Relaxed surfaces of ScO (Fm-3m)

Miller indices refer to the conventional cell with roughly a = 4.5 Å. A slab's termination, or an adsorbate's site, needn't be the most stable one. Unless it was free, the lattice is the bulk crystal's, which may come from another functional.

A (100) slab with N added as an adsorbate (1 N, 16 O and 16 Sc atoms), relaxed in RPBE with the first 16 atoms held:
33
Lattice="6.3814 0 0 0 6.3814 0 0 0 21.6685" pbc="T T F"
O 1.595 1.595 6.051
O 4.786 1.595 6.051
O 1.595 4.786 6.051
O 4.786 4.786 6.051
Sc 0 0 6.274
Sc 3.191 0 6.274
Sc 0 3.191 6.274
Sc 3.191 3.191 6.274
Sc 1.595 1.595 8.342
Sc 4.786 1.595 8.342
Sc 1.595 4.786 8.342
Sc 4.786 4.786 8.342
O 0 0 8.526
O 3.191 0 8.526
O 0 3.191 8.526
O 3.191 3.191 8.526
O 1.595 1.599 10.633
O 4.786 1.618 10.619
O 1.595 4.77 10.642
Sc 0.009 0.035 10.679
Sc 3.181 0.035 10.679
Sc 0.04 3.154 10.77
Sc 3.15 3.154 10.77
O 4.786 4.753 10.785
O 3.267 6.227 12.753
O 6.305 6.227 12.753
O 0.026 3.373 13.007
O 3.165 3.373 13.007
Sc 4.786 4.697 13.019
Sc 1.595 5.254 13.522
Sc 0.017 1.479 14.01
Sc 3.174 1.479 14.01
N 1.595 0.497 14.753

A (100) slab (16 O and 16 Sc atoms), relaxed in RPBE with the first 16 atoms held:
32
Lattice="6.3814 0 0 0 6.3814 0 0 0 21.6685" pbc="T T F"
O 1.595 1.595 6.051
O 4.786 1.595 6.051
O 1.595 4.786 6.051
O 4.786 4.786 6.051
Sc 0 0 6.274
Sc 3.191 0 6.274
Sc 0 3.191 6.274
Sc 3.191 3.191 6.274
Sc 1.595 1.595 8.342
Sc 4.786 1.595 8.342
Sc 1.595 4.786 8.342
Sc 4.786 4.786 8.342
O 0 0 8.526
O 3.191 0 8.526
O 0 3.191 8.526
O 3.191 3.191 8.526
O 1.595 1.595 10.618
O 4.786 1.595 10.618
Sc 0 0.044 10.72
Sc 3.19 0.044 10.72
Sc 0 3.145 10.719
Sc 3.191 3.145 10.719
O 1.595 4.785 10.775
O 4.786 4.785 10.775
O 0 3.338 12.872
O 3.191 3.338 12.872
O 0 6.231 12.872
O 3.19 6.231 12.872
Sc 1.595 4.784 13.09
Sc 4.786 4.785 13.089
Sc 0 1.594 13.956
Sc 3.191 1.594 13.956
